Relaxed crystal structures

TaBeGe (P63/mmc), relaxed in r2SCAN:
{"group": "P6_3/mmc", "cell": {"a": 3.735, "c": 6.672}, "sites": [["Ta", "2a", 0, 0, 0], ["Be", "2c", "1/3", "2/3", 0.25], ["Ge", "2d", "1/3", "2/3", 0.75]]}

Ta2VGe6 (C222), relaxed in r2SCAN:
{"group": "C222", "cell": {"a": 4.89, "b": 8.557, "c": 6.69}, "sites": [["V", "2b", 0, 0.5, 0], ["Ta", "4k", 0.25, 0.25, 0.3369], ["Ge", "4g", 0, 0.1639, 0], ["Ge", "8l", 0.2496, 0.9206, 0.3275]]}

TaGeAs (I4mm), relaxed in r2SCAN:
{"group": "I4mm", "cell": {"a": 3.397, "c": 8.471}, "sites": [["Ta", "2a", 0, 0, 0], ["Ge", "2a", 0, 0, 0.333], ["As", "2a", 0, 0, 0.6558]]}

TiGe2 (I4/mmm), relaxed in r2SCAN:
{"group": "I4/mmm", "cell": {"a": 3.357, "c": 8.545}, "sites": [["Ti", "2a", 0, 0, 0], ["Ge", "4e", 0, 0, 0.3369]]}
